Relaxed structures: R-3m MgAl2Se4(0001) on P63/mmc MoTe2(0001)

7 cells of MgAl2Se4(0001) on 9 of MoTe2(0001), with [1-540] along [11-20]; the film is strained by +3.8% and +3.8% in the plane and −2.0% along its normal. The learned potential PET-MAD placed the film on the substrate, for up to three pairs of terminations. DFT then relaxed up to 6 Å on each side of the interface, with the rest of the substrate held and the rest of the film rigid, and the same atoms of each slab alone.

The strained slab of R-3m MgAl2Se4(0001) alone (28 Al, 14 Mg and 56 Se atoms), relaxed in r2SCAN+rVV10:
98
Lattice="10.6375 0 0 -5.3187 9.2123 0 0 0 35.84" pbc="T T F"
Se 9.027 1.14 6.941
Se 2.187 2.456 6.943
Se 5.987 3.771 6.94
Se -0.851 5.089 6.943
Se 2.948 6.404 6.941
Se -3.889 7.719 6.942
Se -0.092 9.036 6.941
Al 2.948 0.262 7.939
Al 6.747 1.578 7.938
Al -0.093 2.895 7.938
Al 3.707 4.21 7.938
Al -3.132 5.526 7.939
Al 0.669 6.843 7.938
Al 4.468 8.158 7.938
Se 2.946 0.27 10.229
Se 6.745 1.586 10.229
Se -0.094 2.902 10.229
Se 3.705 4.218 10.23
Se -3.132 5.534 10.23
Se 0.667 6.85 10.229
Se 4.465 8.166 10.229
Mg 9.025 1.148 11.618
Mg 2.187 2.464 11.618
Mg 5.986 3.78 11.618
Mg -0.853 5.096 11.618
Mg 2.947 6.412 11.618
Mg -3.892 7.728 11.618
Mg -0.093 9.044 11.618
Se 0.667 0.709 13.006
Se 4.466 2.025 13.006
Se 8.265 3.341 13.006
Se 1.427 4.657 13.006
Se 5.226 5.973 13.006
Se -1.613 7.289 13.006
Se 2.186 8.605 13.006
Al 0.667 0.71 15.297
Al 4.466 2.026 15.297
Al 8.265 3.342 15.297
Al 1.427 4.658 15.297
Al 5.226 5.974 15.297
Al -1.613 7.29 15.297
Al 2.186 8.606 15.297
Se 9.024 1.149 16.287
Se 2.185 2.465 16.287
Se 5.984 3.781 16.287
Se -0.854 5.097 16.287
Se 2.945 6.413 16.287
Se -3.893 7.729 16.287
Se -0.094 9.045 16.287
Se 0.666 0.71 19.554
Se 4.465 2.026 19.554
Se 8.264 3.342 19.554
Se 1.426 4.658 19.554
Se 5.225 5.974 19.554
Se -1.614 7.29 19.554
Se 2.185 8.606 19.554
Al 9.024 1.149 20.543
Al 2.186 2.465 20.543
Al 5.985 3.781 20.543
Al -0.854 5.097 20.543
Al 2.945 6.413 20.543
Al -3.893 7.729 20.543
Al -0.094 9.045 20.543
Se 9.025 1.149 22.834
Se 2.187 2.465 22.834
Se 5.986 3.781 22.834
Se -0.852 5.097 22.834
Se 2.947 6.413 22.834
Se -3.892 7.729 22.834
Se -0.092 9.045 22.834
Mg 0.667 0.709 24.221
Mg 4.466 2.025 24.221
Mg 8.265 3.341 24.221
Mg 1.427 4.657 24.221
Mg 5.226 5.974 24.221
Mg -1.612 7.29 24.221
Mg 2.187 8.606 24.221
Se 2.947 0.27 25.611
Se 6.746 1.586 25.611
Se -0.092 2.902 25.611
Se 3.707 4.218 25.611
Se -3.132 5.534 25.611
Se 0.667 6.85 25.611
Se 4.466 8.166 25.611
Al 2.954 0.268 27.903
Al 6.753 1.584 27.903
Al -0.085 2.9 27.903
Al 3.714 4.216 27.903
Al -3.125 5.532 27.903
Al 0.674 6.848 27.903
Al 4.473 8.164 27.903
Se 0.674 0.707 28.9
Se 4.473 2.023 28.9
Se 8.272 3.339 28.9
Se 1.434 4.655 28.9
Se 5.233 5.971 28.9
Se -1.606 7.287 28.9
Se 2.193 8.603 28.9
